Relaxed structures from a DFT study of Al at the Σ13 (510)[001] symmetric tilt grain boundary in fcc Cu

They can include metastable forms and reference structures, such as a clean host or a free molecule. Learned potentials proposed many of the starting structures, and made any amorphous part.

A slab (1 Al and 204 Cu atoms), relaxed in r2SCAN with the first 36 atoms held:
205
Lattice="10.727 0 0 0 9.1162 0 0 0 36.42" pbc="T T F"
Cu 0.897 6.409 17.013
Cu 4.473 6.409 17.013
Cu 8.048 6.409 17.013
Cu 2.685 8.138 17.146
Cu 6.261 8.138 17.146
Cu 9.836 8.138 17.146
Cu 0.897 0.931 17.391
Cu 4.473 0.931 17.391
Cu 8.048 0.931 17.391
Cu 2.685 2.721 17.74
Cu 6.261 2.721 17.74
Cu 9.836 2.721 17.74
Cu 2.685 0.624 18.911
Cu 6.261 0.624 18.911
Cu 9.836 0.624 18.911
Cu 0.897 4.307 18.859
Cu 4.473 4.307 18.859
Cu 8.048 4.307 18.859
Cu 2.685 6.146 18.915
Cu 6.261 6.146 18.915
Cu 9.836 6.146 18.915
Cu 0.897 7.982 18.912
Cu 4.473 7.982 18.912
Cu 8.048 7.982 18.912
Cu 2.685 2.747 20.052
Cu 6.261 2.747 20.052
Cu 9.836 2.747 20.052
Cu 0.897 0.942 20.418
Cu 4.473 0.942 20.418
Cu 8.048 0.942 20.418
Cu 2.685 8.139 20.676
Cu 6.261 8.139 20.676
Cu 9.836 8.139 20.676
Cu 0.897 6.412 20.809
Cu 4.473 6.412 20.809
Cu 8.048 6.412 20.809
Cu 0.903 8.668 6.487
Cu 4.479 8.668 6.486
Cu 8.055 8.668 6.486
Cu 2.691 1.254 6.797
Cu 6.267 1.254 6.797
Cu 9.842 1.254 6.797
Cu 0.904 2.987 7.112
Cu 4.479 2.987 7.113
Cu 8.055 2.987 7.112
Cu 2.691 4.728 7.431
Cu 6.267 4.728 7.43
Cu 9.843 4.728 7.43
Cu 0.903 6.477 7.716
Cu 4.479 6.477 7.716
Cu 8.055 6.477 7.715
Cu 2.691 8.204 8.065
Cu 6.267 8.204 8.065
Cu 9.842 8.204 8.065
Cu 0.903 0.899 8.486
Cu 4.48 0.899 8.486
Cu 8.055 0.899 8.486
Cu 2.692 2.661 8.823
Cu 6.267 2.661 8.823
Cu 9.843 2.661 8.823
Cu 0.904 4.413 9.139
Cu 4.48 4.413 9.139
Cu 8.056 4.414 9.139
Cu 2.692 6.15 9.476
Cu 6.268 6.151 9.475
Cu 9.843 6.15 9.475
Cu 0.904 7.896 9.841
Cu 4.48 7.896 9.841
Cu 8.055 7.896 9.841
Cu 2.692 0.539 10.216
Cu 6.268 0.538 10.215
Cu 9.843 0.539 10.216
Cu 0.903 2.304 10.576
Cu 4.48 2.304 10.576
Cu 8.055 2.304 10.575
Cu 2.692 4.048 10.915
Cu 6.269 4.048 10.915
Cu 9.843 4.048 10.915
Cu 0.903 5.785 11.242
Cu 4.48 5.785 11.242
Cu 8.055 5.785 11.242
Cu 2.691 7.535 11.583
Cu 6.267 7.535 11.584
Cu 9.842 7.535 11.584
Cu 0.902 0.185 11.957
Cu 4.479 0.185 11.957
Cu 8.053 0.185 11.957
Cu 2.69 1.948 12.334
Cu 6.266 1.948 12.334
Cu 9.84 1.948 12.334
Cu 0.901 3.703 12.684
Cu 4.477 3.703 12.684
Cu 8.053 3.702 12.686
Cu 2.689 5.444 13.007
Cu 6.265 5.444 13.008
Cu 9.84 5.444 13.008
Cu 0.901 7.179 13.334
Cu 4.476 7.179 13.334
Cu 8.052 7.178 13.335
Cu 2.688 8.923 13.687
Cu 6.263 8.923 13.688
Cu 9.839 8.923 13.688
Cu 0.899 1.592 14.065
Cu 4.476 1.592 14.065
Cu 8.051 1.591 14.066
Cu 2.688 3.385 14.446
Cu 6.263 3.384 14.448
Cu 9.839 3.385 14.448
Cu 0.9 5.127 14.8
Cu 4.475 5.127 14.8
Cu 8.051 5.127 14.801
Cu 2.687 6.802 15.113
Cu 6.261 6.802 15.113
Cu 9.839 6.802 15.113
Cu 0.899 8.531 15.427
Cu 4.474 8.531 15.427
Cu 8.05 8.531 15.427
Cu 2.686 1.22 15.745
Cu 6.261 1.22 15.746
Cu 9.838 1.22 15.746
Cu 0.898 3.086 16.151
Cu 4.473 3.086 16.152
Cu 8.049 3.085 16.151
Cu 2.685 4.819 16.666
Cu 6.26 4.819 16.667
Cu 9.836 4.819 16.666
Cu 2.684 4.825 21.17
Cu 6.261 4.825 21.163
Cu 9.835 4.825 21.163
Cu 0.9 3.093 21.659
Cu 4.472 3.094 21.657
Cu 8.049 3.093 21.658
Cu 2.685 1.241 22.052
Cu 6.261 1.237 22.054
Cu 9.837 1.237 22.054
Cu 0.898 8.541 22.386
Cu 4.473 8.54 22.386
Cu 8.049 8.54 22.381
Cu 2.684 6.809 22.713
Cu 6.26 6.806 22.713
Cu 9.838 6.806 22.713
Cu 0.897 5.129 23.023
Cu 4.473 5.13 23.023
Cu 8.049 5.128 23.023
Cu 2.686 3.391 23.374
Cu 6.259 3.391 23.364
Cu 9.84 3.391 23.363
Cu 0.898 1.604 23.743
Cu 4.473 1.604 23.743
Cu 8.049 1.6 23.739
Cu 2.687 8.946 24.107
Cu 6.262 8.937 24.11
Cu 9.838 8.937 24.111
Cu 0.898 7.182 24.485
Cu 4.476 7.183 24.485
Cu 8.051 7.184 24.475
Cu 2.687 5.444 24.822
Cu 6.263 5.439 24.822
Cu 9.838 5.439 24.822
Cu 0.899 3.707 25.147
Cu 4.475 3.706 25.147
Cu 8.052 3.7 25.134
Cu 2.687 1.965 25.491
Cu 6.264 1.962 25.477
Cu 9.84 1.961 25.478
Cu 0.899 0.205 25.843
Cu 4.478 0.206 25.843
Cu 8.052 0.2 25.845
Cu 6.267 7.546 26.216
Cu 9.838 7.545 26.216
Cu 2.688 7.566 26.199
Cu 0.891 5.785 26.591
Cu 4.486 5.784 26.59
Cu 8.053 5.789 26.575
Cu 6.272 4.047 26.927
Cu 9.832 4.048 26.927
Cu 2.688 4.051 26.934
Cu 0.902 2.318 27.262
Cu 4.475 2.318 27.263
Cu 8.052 2.314 27.256
Cu 2.689 0.575 27.597
Cu 6.266 0.564 27.582
Cu 9.838 0.563 27.584
Cu 0.895 7.925 27.938
Cu 4.483 7.925 27.936
Cu 8.052 7.911 27.938
Cu 2.689 6.176 28.27
Cu 6.271 6.107 28.358
Cu 9.832 6.108 28.358
Cu 0.845 4.347 28.733
Cu 4.529 4.349 28.732
Cu 8.051 4.38 28.695
Cu 6.284 2.617 28.978
Cu 9.817 2.616 28.979
Cu 2.689 2.633 29.05
Cu 0.895 0.898 29.302
Cu 4.482 0.897 29.301
Cu 8.05 0.88 29.296
Cu 2.689 8.287 29.637
Cu 6.253 8.27 29.62
Cu 9.85 8.271 29.62
Cu 8.051 6.579 29.943
Cu 0.913 6.532 29.954
Cu 4.463 6.531 29.954
Al 2.685 4.783 30.312

A slab (1 Al and 203 Cu atoms), relaxed in r2SCAN with the first 36 atoms held:
204
Lattice="10.727 0 0 0 9.1162 0 0 0 36.42" pbc="T T F"
Cu 0.897 6.409 17.013
Cu 4.473 6.409 17.013
Cu 8.048 6.409 17.013
Cu 2.685 8.138 17.146
Cu 6.261 8.138 17.146
Cu 9.836 8.138 17.146
Cu 0.897 0.931 17.391
Cu 4.473 0.931 17.391
Cu 8.048 0.931 17.391
Cu 2.685 2.721 17.74
Cu 6.261 2.721 17.74
Cu 9.836 2.721 17.74
Cu 2.685 0.624 18.911
Cu 6.261 0.624 18.911
Cu 9.836 0.624 18.911
Cu 0.897 4.307 18.859
Cu 4.473 4.307 18.859
Cu 8.048 4.307 18.859
Cu 2.685 6.146 18.915
Cu 6.261 6.146 18.915
Cu 9.836 6.146 18.915
Cu 0.897 7.982 18.912
Cu 4.473 7.982 18.912
Cu 8.048 7.982 18.912
Cu 2.685 2.747 20.052
Cu 6.261 2.747 20.052
Cu 9.836 2.747 20.052
Cu 0.897 0.942 20.418
Cu 4.473 0.942 20.418
Cu 8.048 0.942 20.418
Cu 2.685 8.139 20.676
Cu 6.261 8.139 20.676
Cu 9.836 8.139 20.676
Cu 0.897 6.412 20.809
Cu 4.473 6.412 20.809
Cu 8.048 6.412 20.809
Cu 0.9 8.684 6.469
Cu 4.487 8.683 6.47
Cu 8.058 8.662 6.47
Cu 2.695 1.269 6.777
Cu 6.279 1.255 6.779
Cu 9.835 1.254 6.778
Cu 0.891 2.984 7.093
Cu 4.497 2.986 7.095
Cu 8.056 2.987 7.097
Cu 2.695 4.713 7.397
Cu 6.28 4.727 7.414
Cu 9.832 4.727 7.413
Cu 0.89 6.48 7.686
Cu 4.496 6.48 7.687
Cu 8.056 6.481 7.704
Cu 2.693 8.223 8.042
Cu 6.272 8.211 8.053
Cu 9.843 8.211 8.053
Cu 0.899 0.907 8.474
Cu 4.489 0.908 8.474
Cu 8.058 0.897 8.475
Cu 2.694 2.658 8.807
Cu 6.28 2.658 8.814
Cu 9.834 2.656 8.813
Cu 0.89 4.402 9.12
Cu 4.497 4.402 9.124
Cu 8.057 4.415 9.132
Al 2.693 6.15 9.451
Cu 6.273 6.152 9.466
Cu 9.839 6.154 9.465
Cu 0.895 7.912 9.837
Cu 4.491 7.913 9.838
Cu 8.056 7.899 9.836
Cu 2.693 0.545 10.208
Cu 6.274 0.543 10.213
Cu 9.838 0.541 10.212
Cu 0.898 2.299 10.569
Cu 4.485 2.3 10.57
Cu 8.055 2.303 10.574
Cu 2.691 4.036 10.906
Cu 6.273 4.044 10.911
Cu 9.838 4.045 10.911
Cu 0.893 5.783 11.237
Cu 4.489 5.783 11.238
Cu 8.054 5.786 11.239
Cu 2.691 7.544 11.589
Cu 6.27 7.537 11.584
Cu 9.839 7.537 11.583
Cu 0.899 0.187 11.96
Cu 4.481 0.189 11.96
Cu 8.054 0.185 11.959
Cu 2.689 1.944 12.332
Cu 6.268 1.947 12.336
Cu 9.838 1.946 12.335
Cu 0.899 3.699 12.682
Cu 4.479 3.699 12.682
Cu 8.053 3.701 12.686
Cu 2.688 5.44 13.006
Cu 6.268 5.441 13.009
Cu 9.837 5.441 13.008
Cu 0.897 7.179 13.332
Cu 4.479 7.179 13.332
Cu 8.053 7.177 13.335
Cu 2.688 8.925 13.692
Cu 6.266 8.923 13.691
Cu 9.837 8.923 13.691
Cu 0.899 1.592 14.068
Cu 4.476 1.591 14.068
Cu 8.051 1.592 14.069
Cu 2.688 3.383 14.446
Cu 6.263 3.384 14.448
Cu 9.839 3.384 14.448
Cu 0.898 5.127 14.798
Cu 4.475 5.127 14.798
Cu 8.051 5.127 14.803
Cu 2.687 6.802 15.11
Cu 6.263 6.802 15.112
Cu 9.837 6.802 15.112
Cu 0.898 8.53 15.426
Cu 4.475 8.53 15.427
Cu 8.05 8.53 15.428
Cu 2.686 1.22 15.748
Cu 6.262 1.22 15.747
Cu 9.837 1.22 15.747
Cu 0.898 3.087 16.152
Cu 4.473 3.086 16.151
Cu 8.049 3.087 16.153
Cu 2.685 4.819 16.666
Cu 6.26 4.819 16.668
Cu 9.836 4.819 16.669
Cu 2.685 4.825 21.164
Cu 6.26 4.825 21.163
Cu 9.836 4.826 21.163
Cu 0.898 3.094 21.657
Cu 4.473 3.093 21.657
Cu 8.049 3.093 21.658
Cu 2.685 1.238 22.054
Cu 6.261 1.238 22.054
Cu 9.836 1.238 22.054
Cu 0.898 8.541 22.382
Cu 4.474 8.541 22.382
Cu 8.049 8.542 22.383
Cu 2.685 6.807 22.713
Cu 6.261 6.807 22.714
Cu 9.836 6.807 22.714
Cu 0.897 5.131 23.021
Cu 4.473 5.131 23.021
Cu 8.048 5.13 23.021
Cu 2.686 3.392 23.365
Cu 6.261 3.393 23.365
Cu 9.837 3.392 23.365
Cu 0.898 1.601 23.741
Cu 4.474 1.602 23.741
Cu 8.05 1.602 23.741
Cu 2.687 8.938 24.112
Cu 6.262 8.938 24.112
Cu 9.838 8.938 24.112
Cu 0.9 7.186 24.48
Cu 4.475 7.186 24.48
Cu 8.051 7.186 24.48
Cu 2.688 5.442 24.822
Cu 6.263 5.442 24.822
Cu 9.839 5.442 24.822
Cu 0.9 3.708 25.139
Cu 4.476 3.708 25.139
Cu 8.052 3.707 25.139
Cu 2.689 1.966 25.476
Cu 6.264 1.966 25.476
Cu 9.84 1.966 25.476
Cu 0.9 0.204 25.846
Cu 4.476 0.204 25.846
Cu 8.052 0.204 25.845
Cu 2.689 7.546 26.219
Cu 6.265 7.545 26.219
Cu 9.84 7.545 26.219
Cu 0.9 5.792 26.582
Cu 4.476 5.792 26.582
Cu 8.052 5.792 26.582
Cu 2.688 4.057 26.928
Cu 6.264 4.057 26.928
Cu 9.839 4.057 26.928
Cu 0.901 2.326 27.253
Cu 4.477 2.326 27.253
Cu 8.052 2.326 27.253
Cu 2.688 0.57 27.579
Cu 6.264 0.571 27.579
Cu 9.839 0.57 27.579
Cu 0.9 7.916 27.935
Cu 4.476 7.916 27.935
Cu 8.052 7.916 27.934
Cu 2.687 6.101 28.363
Cu 6.263 6.1 28.363
Cu 9.838 6.1 28.363
Cu 0.899 4.377 28.7
Cu 4.475 4.377 28.7
Cu 8.051 4.377 28.7
Cu 2.688 2.635 28.969
Cu 6.264 2.635 28.97
Cu 9.839 2.635 28.969
Cu 0.9 0.898 29.286
Cu 4.476 0.898 29.287
Cu 8.052 0.899 29.287
Cu 2.688 8.278 29.613
Cu 6.264 8.279 29.613
Cu 9.839 8.278 29.613
Cu 0.899 6.572 29.937
Cu 4.475 6.572 29.937
Cu 8.051 6.572 29.937

A slab (1 Al and 203 Cu atoms), relaxed in r2SCAN with the first 36 atoms held:
204
Lattice="10.727 0 0 0 9.1162 0 0 0 36.42" pbc="T T F"
Cu 0.897 6.409 17.013
Cu 4.473 6.409 17.013
Cu 8.048 6.409 17.013
Cu 2.685 8.138 17.146
Cu 6.261 8.138 17.146
Cu 9.836 8.138 17.146
Cu 0.897 0.931 17.391
Cu 4.473 0.931 17.391
Cu 8.048 0.931 17.391
Cu 2.685 2.721 17.74
Cu 6.261 2.721 17.74
Cu 9.836 2.721 17.74
Cu 2.685 0.624 18.911
Cu 6.261 0.624 18.911
Cu 9.836 0.624 18.911
Cu 0.897 4.307 18.859
Cu 4.473 4.307 18.859
Cu 8.048 4.307 18.859
Cu 2.685 6.146 18.915
Cu 6.261 6.146 18.915
Cu 9.836 6.146 18.915
Cu 0.897 7.982 18.912
Cu 4.473 7.982 18.912
Cu 8.048 7.982 18.912
Cu 2.685 2.747 20.052
Cu 6.261 2.747 20.052
Cu 9.836 2.747 20.052
Cu 0.897 0.942 20.418
Cu 4.473 0.942 20.418
Cu 8.048 0.942 20.418
Cu 2.685 8.139 20.676
Cu 6.261 8.139 20.676
Cu 9.836 8.139 20.676
Cu 0.897 6.412 20.809
Cu 4.473 6.412 20.809
Cu 8.048 6.412 20.809
Cu 0.889 8.658 6.468
Cu 4.499 8.66 6.469
Cu 8.056 8.66 6.468
Cu 2.695 1.237 6.765
Cu 9.832 1.25 6.78
Cu 6.281 1.251 6.78
Cu 0.889 2.992 7.087
Cu 4.497 2.992 7.088
Cu 8.057 2.991 7.099
Cu 6.279 4.736 7.418
Cu 9.835 4.736 7.419
Cu 2.693 4.752 7.41
Cu 0.89 6.481 7.705
Cu 4.495 6.482 7.704
Cu 8.057 6.478 7.704
Cu 2.694 8.191 8.036
Cu 6.28 8.203 8.059
Cu 9.833 8.202 8.057
Cu 0.891 0.883 8.467
Cu 4.496 0.884 8.469
Cu 8.057 0.898 8.477
Al 2.694 2.664 8.801
Cu 6.275 2.661 8.812
Cu 9.839 2.662 8.812
Cu 0.891 4.429 9.13
Cu 4.496 4.43 9.13
Cu 8.057 4.414 9.135
Cu 2.693 6.158 9.467
Cu 6.278 6.157 9.474
Cu 9.834 6.155 9.474
Cu 0.9 7.89 9.836
Cu 4.486 7.892 9.837
Cu 8.056 7.899 9.844
Cu 2.692 0.521 10.2
Cu 6.272 0.535 10.212
Cu 9.84 0.535 10.212
Cu 0.894 2.302 10.569
Cu 4.49 2.302 10.569
Cu 8.055 2.301 10.573
Cu 6.271 4.048 10.913
Cu 9.839 4.048 10.913
Cu 2.692 4.056 10.91
Cu 0.899 5.786 11.242
Cu 4.483 5.788 11.242
Cu 8.054 5.784 11.244
Cu 2.69 7.53 11.583
Cu 6.268 7.535 11.586
Cu 9.841 7.533 11.586
Cu 0.902 0.183 11.953
Cu 4.477 0.182 11.952
Cu 8.054 0.184 11.96
Cu 2.689 1.945 12.329
Cu 6.266 1.945 12.334
Cu 9.84 1.946 12.334
Cu 0.899 3.702 12.683
Cu 4.478 3.702 12.683
Cu 8.052 3.7 12.686
Cu 2.688 5.442 13.008
Cu 6.266 5.443 13.01
Cu 9.838 5.442 13.01
Cu 0.901 7.179 13.335
Cu 4.477 7.178 13.335
Cu 8.052 7.178 13.337
Cu 2.688 8.921 13.686
Cu 6.262 8.922 13.688
Cu 9.84 8.922 13.688
Cu 0.9 1.591 14.064
Cu 4.475 1.591 14.064
Cu 8.051 1.591 14.068
Cu 2.687 3.383 14.445
Cu 6.263 3.384 14.448
Cu 9.839 3.383 14.448
Cu 0.898 5.127 14.8
Cu 4.475 5.127 14.8
Cu 8.05 5.126 14.802
Cu 2.687 6.801 15.113
Cu 6.262 6.802 15.113
Cu 9.838 6.802 15.114
Cu 0.899 8.531 15.427
Cu 4.474 8.531 15.427
Cu 8.05 8.532 15.427
Cu 2.686 1.219 15.745
Cu 6.261 1.219 15.746
Cu 9.838 1.219 15.746
Cu 0.898 3.085 16.151
Cu 4.473 3.085 16.151
Cu 8.049 3.086 16.152
Cu 2.685 4.818 16.668
Cu 6.26 4.818 16.668
Cu 9.836 4.818 16.668
Cu 2.685 4.825 21.163
Cu 6.26 4.825 21.163
Cu 9.836 4.826 21.163
Cu 0.898 3.094 21.657
Cu 4.473 3.093 21.657
Cu 8.049 3.093 21.657
Cu 2.685 1.238 22.054
Cu 6.261 1.238 22.054
Cu 9.836 1.238 22.054
Cu 0.898 8.541 22.382
Cu 4.474 8.541 22.382
Cu 8.049 8.541 22.383
Cu 2.685 6.806 22.714
Cu 6.261 6.807 22.714
Cu 9.836 6.807 22.714
Cu 0.897 5.13 23.021
Cu 4.473 5.13 23.021
Cu 8.048 5.13 23.021
Cu 2.686 3.392 23.365
Cu 6.262 3.392 23.365
Cu 9.837 3.392 23.364
Cu 0.898 1.601 23.741
Cu 4.474 1.601 23.741
Cu 8.049 1.601 23.741
Cu 2.687 8.937 24.112
Cu 6.263 8.937 24.112
Cu 9.838 8.938 24.112
Cu 0.899 7.186 24.48
Cu 4.475 7.186 24.48
Cu 8.051 7.186 24.48
Cu 2.688 5.441 24.822
Cu 6.263 5.441 24.822
Cu 9.839 5.441 24.822
Cu 0.9 3.707 25.139
Cu 4.476 3.707 25.139
Cu 8.052 3.707 25.139
Cu 2.689 1.966 25.476
Cu 6.264 1.966 25.476
Cu 9.84 1.966 25.476
Cu 0.9 0.204 25.845
Cu 4.476 0.204 25.846
Cu 8.051 0.204 25.845
Cu 2.689 7.545 26.219
Cu 6.264 7.545 26.219
Cu 9.84 7.545 26.219
Cu 0.9 5.792 26.582
Cu 4.476 5.792 26.583
Cu 8.052 5.791 26.583
Cu 2.688 4.057 26.928
Cu 6.264 4.057 26.928
Cu 9.839 4.057 26.928
Cu 0.9 2.326 27.253
Cu 4.476 2.326 27.253
Cu 8.052 2.326 27.253
Cu 2.688 0.57 27.579
Cu 6.264 0.57 27.58
Cu 9.839 0.57 27.579
Cu 0.9 7.915 27.935
Cu 4.476 7.915 27.935
Cu 8.052 7.915 27.935
Cu 2.687 6.1 28.363
Cu 6.262 6.1 28.364
Cu 9.838 6.1 28.364
Cu 0.899 4.377 28.7
Cu 4.475 4.377 28.7
Cu 8.051 4.377 28.701
Cu 2.688 2.634 28.969
Cu 6.263 2.634 28.97
Cu 9.839 2.634 28.97
Cu 0.9 0.898 29.287
Cu 4.476 0.898 29.287
Cu 8.051 0.898 29.287
Cu 2.687 8.278 29.613
Cu 6.263 8.278 29.614
Cu 9.839 8.278 29.614
Cu 0.899 6.572 29.938
Cu 4.475 6.572 29.938
Cu 8.051 6.571 29.939

A slab (204 Cu atoms), relaxed in r2SCAN with the first 36 atoms held:
204
Lattice="10.727 0 0 0 9.1162 0 0 0 36.42" pbc="T T F"
Cu 0.897 6.409 17.013
Cu 4.473 6.409 17.013
Cu 8.048 6.409 17.013
Cu 2.685 8.138 17.146
Cu 6.261 8.138 17.146
Cu 9.836 8.138 17.146
Cu 0.897 0.931 17.391
Cu 4.473 0.931 17.391
Cu 8.048 0.931 17.391
Cu 2.685 2.721 17.74
Cu 6.261 2.721 17.74
Cu 9.836 2.721 17.74
Cu 2.685 0.624 18.911
Cu 6.261 0.624 18.911
Cu 9.836 0.624 18.911
Cu 0.897 4.307 18.859
Cu 4.473 4.307 18.859
Cu 8.048 4.307 18.859
Cu 2.685 6.146 18.915
Cu 6.261 6.146 18.915
Cu 9.836 6.146 18.915
Cu 0.897 7.982 18.912
Cu 4.473 7.982 18.912
Cu 8.048 7.982 18.912
Cu 2.685 2.747 20.052
Cu 6.261 2.747 20.052
Cu 9.836 2.747 20.052
Cu 0.897 0.942 20.418
Cu 4.473 0.942 20.418
Cu 8.048 0.942 20.418
Cu 2.685 8.139 20.676
Cu 6.261 8.139 20.676
Cu 9.836 8.139 20.676
Cu 0.897 6.412 20.809
Cu 4.473 6.412 20.809
Cu 8.048 6.412 20.809
Cu 0.903 8.668 6.487
Cu 4.479 8.667 6.487
Cu 8.055 8.667 6.487
Cu 2.692 1.254 6.798
Cu 6.267 1.254 6.797
Cu 9.842 1.254 6.798
Cu 0.904 2.988 7.112
Cu 4.48 2.987 7.112
Cu 8.055 2.988 7.112
Cu 2.692 4.728 7.429
Cu 6.267 4.729 7.43
Cu 9.843 4.728 7.429
Cu 0.903 6.477 7.714
Cu 4.479 6.477 7.715
Cu 8.055 6.477 7.715
Cu 2.691 8.204 8.065
Cu 6.267 8.204 8.065
Cu 9.842 8.204 8.065
Cu 0.904 0.899 8.486
Cu 4.479 0.899 8.486
Cu 8.055 0.899 8.486
Cu 2.692 2.662 8.823
Cu 6.267 2.662 8.823
Cu 9.843 2.662 8.823
Cu 0.904 4.414 9.138
Cu 4.48 4.414 9.139
Cu 8.056 4.414 9.139
Cu 2.692 6.151 9.474
Cu 6.268 6.151 9.475
Cu 9.844 6.151 9.474
Cu 0.904 7.896 9.84
Cu 4.479 7.897 9.841
Cu 8.056 7.897 9.841
Cu 2.692 0.539 10.216
Cu 6.268 0.539 10.216
Cu 9.844 0.539 10.216
Cu 0.904 2.304 10.575
Cu 4.479 2.304 10.576
Cu 8.055 2.304 10.576
Cu 2.692 4.048 10.914
Cu 6.268 4.048 10.915
Cu 9.844 4.048 10.914
Cu 0.904 5.785 11.24
Cu 4.479 5.785 11.241
Cu 8.055 5.785 11.241
Cu 2.691 7.535 11.583
Cu 6.267 7.535 11.583
Cu 9.842 7.535 11.583
Cu 0.902 0.185 11.957
Cu 4.478 0.185 11.957
Cu 8.054 0.185 11.957
Cu 2.689 1.948 12.334
Cu 6.265 1.948 12.334
Cu 9.841 1.948 12.334
Cu 0.901 3.703 12.685
Cu 4.477 3.703 12.685
Cu 8.053 3.703 12.685
Cu 2.689 5.444 13.008
Cu 6.265 5.444 13.008
Cu 9.841 5.444 13.008
Cu 0.901 7.179 13.333
Cu 4.476 7.179 13.334
Cu 8.052 7.179 13.334
Cu 2.688 8.923 13.688
Cu 6.263 8.923 13.688
Cu 9.839 8.923 13.688
Cu 0.9 1.592 14.066
Cu 4.476 1.592 14.066
Cu 8.051 1.592 14.066
Cu 2.688 3.385 14.448
Cu 6.263 3.385 14.448
Cu 9.839 3.385 14.448
Cu 0.899 5.127 14.8
Cu 4.475 5.127 14.8
Cu 8.051 5.128 14.8
Cu 2.687 6.803 15.112
Cu 6.262 6.803 15.112
Cu 9.838 6.803 15.112
Cu 0.899 8.531 15.427
Cu 4.474 8.531 15.427
Cu 8.05 8.531 15.426
Cu 2.686 1.22 15.745
Cu 6.262 1.22 15.745
Cu 9.837 1.22 15.745
Cu 0.898 3.086 16.152
Cu 4.474 3.086 16.152
Cu 8.049 3.086 16.151
Cu 2.685 4.819 16.667
Cu 6.26 4.819 16.667
Cu 9.836 4.819 16.667
Cu 2.685 4.826 21.164
Cu 6.26 4.825 21.164
Cu 9.836 4.826 21.164
Cu 0.898 3.093 21.658
Cu 4.473 3.093 21.658
Cu 8.049 3.093 21.658
Cu 2.685 1.238 22.054
Cu 6.261 1.238 22.055
Cu 9.836 1.238 22.055
Cu 0.898 8.542 22.383
Cu 4.474 8.542 22.383
Cu 8.049 8.542 22.383
Cu 2.685 6.807 22.714
Cu 6.261 6.807 22.714
Cu 9.836 6.807 22.714
Cu 0.897 5.131 23.021
Cu 4.473 5.131 23.021
Cu 8.048 5.131 23.021
Cu 2.686 3.393 23.365
Cu 6.261 3.393 23.365
Cu 9.837 3.393 23.365
Cu 0.898 1.602 23.741
Cu 4.474 1.602 23.741
Cu 8.05 1.602 23.741
Cu 2.687 8.938 24.113
Cu 6.263 8.938 24.113
Cu 9.838 8.938 24.113
Cu 0.899 7.187 24.48
Cu 4.475 7.187 24.48
Cu 8.051 7.187 24.48
Cu 2.688 5.442 24.822
Cu 6.263 5.442 24.822
Cu 9.839 5.442 24.822
Cu 0.9 3.708 25.139
Cu 4.476 3.708 25.14
Cu 8.052 3.708 25.14
Cu 2.689 1.967 25.477
Cu 6.264 1.967 25.477
Cu 9.84 1.967 25.477
Cu 0.9 0.205 25.846
Cu 4.476 0.205 25.846
Cu 8.052 0.205 25.846
Cu 2.689 7.546 26.219
Cu 6.265 7.546 26.219
Cu 9.84 7.546 26.219
Cu 0.9 5.793 26.583
Cu 4.476 5.793 26.583
Cu 8.052 5.793 26.583
Cu 2.688 4.058 26.928
Cu 6.264 4.058 26.928
Cu 9.84 4.058 26.928
Cu 0.901 2.327 27.253
Cu 4.476 2.327 27.253
Cu 8.052 2.327 27.253
Cu 2.688 0.571 27.579
Cu 6.264 0.571 27.579
Cu 9.839 0.571 27.579
Cu 0.9 7.916 27.935
Cu 4.476 7.917 27.935
Cu 8.051 7.916 27.935
Cu 2.687 6.101 28.363
Cu 6.263 6.101 28.363
Cu 9.838 6.101 28.363
Cu 0.9 4.378 28.7
Cu 4.475 4.378 28.7
Cu 8.051 4.378 28.7
Cu 2.688 2.635 28.969
Cu 6.264 2.635 28.969
Cu 9.839 2.635 28.969
Cu 0.9 0.899 29.286
Cu 4.476 0.899 29.287
Cu 8.051 0.899 29.286
Cu 2.688 8.279 29.613
Cu 6.263 8.279 29.613
Cu 9.839 8.279 29.613
Cu 0.899 6.573 29.937
Cu 4.475 6.573 29.937
Cu 8.051 6.573 29.937
